Relaxed crystal structures

GdPt2B2C (I4/mmm), relaxed in r2SCAN:
{"group": "I4/mmm", "cell": {"a": 3.794, "c": 10.794}, "sites": [["Gd", "2a", 0, 0, 0], ["Pt", "4d", 0, 0.5, 0.25], ["B", "4e", 0, 0, 0.3633], ["C", "2b", 0, 0, 0.5]]}

LuRe2B2C (I4/mmm), relaxed in r2SCAN:
{"group": "I4/mmm", "cell": {"a": 3.584, "c": 11.785}, "sites": [["Lu", "2a", 0, 0, 0], ["Re", "4d", 0, 0.5, 0.25], ["B", "4e", 0, 0, 0.3741], ["C", "2b", 0, 0, 0.5]]}

YIr2BeB2 (Cmmm), relaxed in r2SCAN:
{"group": "Cmmm", "cell": {"a": 5.378, "b": 7.947, "c": 3.368}, "sites": [["Y", "2a", 0, 0, 0], ["Ir", "4f", 0.25, 0.25, 0.5], ["Be", "2c", 0.5, 0, 0.5], ["B", "4i", 0, 0.3682, 0]]}

ScCrIr2B2 (Cmmm), relaxed in r2SCAN:
{"group": "Cmmm", "cell": {"a": 5.466, "b": 9.228, "c": 2.973}, "sites": [["Sc", "2a", 0, 0, 0], ["Ir", "4f", 0.25, 0.25, 0.5], ["Cr", "2c", 0.5, 0, 0.5], ["B", "4i", 0, 0.3405, 0]]}
